Relaxed structures: K2MgGeSe4

Biaxial strain was applied to K2MgGeSe4 in the (110) plane. Positive strain is tensile. Indices refer to the conventional cell of the ordered crystal (I-42m). The atoms and the rest of the lattice relaxed, so that the only stress is the imposed one.

K2MgGeSe4 (I-42m), relaxed in LDA (CP2K):
{"group": "I-42m", "cell": {"a": 7.796, "c": 6.584}, "sites": [["Ge", "2b", 0, 0, 0.5], ["K", "4c", 0, 0.5, 0], ["Mg", "2a", 0, 0, 0], ["Se", "8i", 0.1684, 0.1684, 0.2767]]}

K2MgGeSe4 (I-42m), +1.2% biaxial strain in the (110) plane, relaxed in r2SCAN (our DFT code):
{"group": "Fmm2", "cell": {"a": 11.319, "b": 11.547, "c": 6.756}, "sites": [["Ge", "4a", 0, 0, 0.4994], ["K", "8b", 0.25, 0.25, 0.0019], ["Mg", "4a", 0, 0, 0.9996], ["Se", "8c", 0, 0.1601, 0.2759], ["Se", "8d", 0.1629, 0, 0.7228]]}

K2MgGeSe4 (I-42m), +1.2% biaxial strain in the (110) plane, relaxed in PBEsol (our DFT code):
{"group": "Fmm2", "cell": {"a": 11.136, "b": 11.366, "c": 6.725}, "sites": [["Ge", "4a", 0, 0, 0.5007], ["K", "8b", 0.25, 0.25, 0.4981], ["Mg", "4a", 0, 0, 0.0004], ["Se", "8c", 0, 0.1636, 0.7244], ["Se", "8d", 0.1665, 0, 0.277]]}

K2MgGeSe4 (I-42m), +1.2% biaxial strain in the (110) plane, relaxed in LDA (CP2K):
{"group": "Fmm2", "cell": {"a": 10.935, "b": 11.159, "c": 6.663}, "sites": [["Ge", "4a", 0, 0, 0.5007], ["K", "8b", 0.25, 0.25, 0.4984], ["Mg", "4a", 0, 0, 0.9998], ["Se", "8c", 0, 0.1661, 0.7232], ["Se", "8d", 0.1688, 0, 0.2782]]}

K2MgGeSe4 (I-42m), +2.4% biaxial strain in the (110) plane, relaxed in r2SCAN (our DFT code):
{"group": "Fmm2", "cell": {"a": 11.231, "b": 11.684, "c": 6.836}, "sites": [["Ge", "4a", 0, 0, 0.5013], ["K", "8b", 0.25, 0.25, 0.4962], ["Mg", "4a", 0, 0, 0.0008], ["Se", "8c", 0, 0.1579, 0.7241], ["Se", "8d", 0.1633, 0, 0.2787]]}

K2MgGeSe4 (I-42m), +2.4% biaxial strain in the (110) plane, relaxed in PBEsol (our DFT code):
{"group": "Fmm2", "cell": {"a": 11.041, "b": 11.501, "c": 6.804}, "sites": [["Ge", "4a", 0, 0, 0.4987], ["K", "8b", 0.25, 0.25, 0.004], ["Mg", "4a", 0, 0, 0.9992], ["Se", "8c", 0, 0.1612, 0.2756], ["Se", "8d", 0.1671, 0, 0.7215]]}

K2MgGeSe4 (I-42m), +2.4% biaxial strain in the (110) plane, relaxed in LDA (CP2K):
{"group": "Fmm2", "cell": {"a": 10.844, "b": 11.292, "c": 6.742}, "sites": [["Ge", "4a", 0, 0, 0.5013], ["K", "8b", 0.25, 0.25, 0.4963], ["Mg", "4a", 0, 0, 0.0004], ["Se", "8c", 0, 0.1638, 0.7231], ["Se", "8d", 0.1694, 0, 0.2798]]}

K2MgGeSe4 (I-42m), +3.6% biaxial strain in the (110) plane, relaxed in r2SCAN (our DFT code):
{"group": "Fmm2", "cell": {"a": 11.146, "b": 11.821, "c": 6.916}, "sites": [["Ge", "4a", 0, 0, 0.498], ["K", "8b", 0.25, 0.25, 0.0059], ["Mg", "4a", 0, 0, 0.9987], ["Se", "8c", 0, 0.1558, 0.2759], ["Se", "8d", 0.1638, 0, 0.7198]]}

K2MgGeSe4 (I-42m), +3.6% biaxial strain in the (110) plane, relaxed in PBEsol (our DFT code):
{"group": "Fmm2", "cell": {"a": 10.95, "b": 11.636, "c": 6.884}, "sites": [["Ge", "4a", 0, 0, 0.498], ["K", "8b", 0.25, 0.25, 0.0061], ["Mg", "4a", 0, 0, 0.9988], ["Se", "8c", 0, 0.1589, 0.2757], ["Se", "8d", 0.1676, 0, 0.7199]]}

K2MgGeSe4 (I-42m), +3.6% biaxial strain in the (110) plane, relaxed in LDA (CP2K):
{"group": "Fmm2", "cell": {"a": 10.757, "b": 11.424, "c": 6.821}, "sites": [["Ge", "4a", 0, 0, 0.5022], ["K", "8b", 0.25, 0.25, 0.4939], ["Mg", "4a", 0, 0, 0.0007], ["Se", "8c", 0, 0.1617, 0.7231], ["Se", "8d", 0.17, 0, 0.2816]]}

K2MgGeSe4 (I-42m), +3.6% biaxial strain in the (110) plane, other dimensions held, relaxed in r2SCAN (our DFT code):
{"group": "Fmm2", "cell": {"a": 11.41, "b": 11.821, "c": 6.916}, "sites": [["Ge", "4a", 0, 0, 0.4988], ["K", "8b", 0.25, 0.25, 0.0037], ["Mg", "4a", 0, 0, 0.9991], ["Se", "8c", 0, 0.1558, 0.2768], ["Se", "8d", 0.1606, 0, 0.7205]]}

K2MgGeSe4 (I-42m), +3.6% biaxial strain in the (110) plane, other dimensions held, relaxed in PBEsol (our DFT code):
{"group": "Fmm2", "cell": {"a": 11.232, "b": 11.636, "c": 6.884}, "sites": [["Ge", "4a", 0, 0, 0.4989], ["K", "8b", 0.25, 0.25, 0.0036], ["Mg", "4a", 0, 0, 0.9992], ["Se", "8c", 0, 0.1589, 0.2767], ["Se", "8d", 0.164, 0, 0.7207]]}

K2MgGeSe4 (I-42m), +3.6% biaxial strain in the (110) plane, other dimensions held, relaxed in LDA (CP2K):
{"group": "Fmm2", "cell": {"a": 11.027, "b": 11.424, "c": 6.821}, "sites": [["Ge", "4a", 0, 0, 0.5012], ["K", "8b", 0.25, 0.25, 0.4965], ["Mg", "4a", 0, 0, 0.0002], ["Se", "8c", 0, 0.1616, 0.722], ["Se", "8d", 0.1665, 0, 0.2808]]}
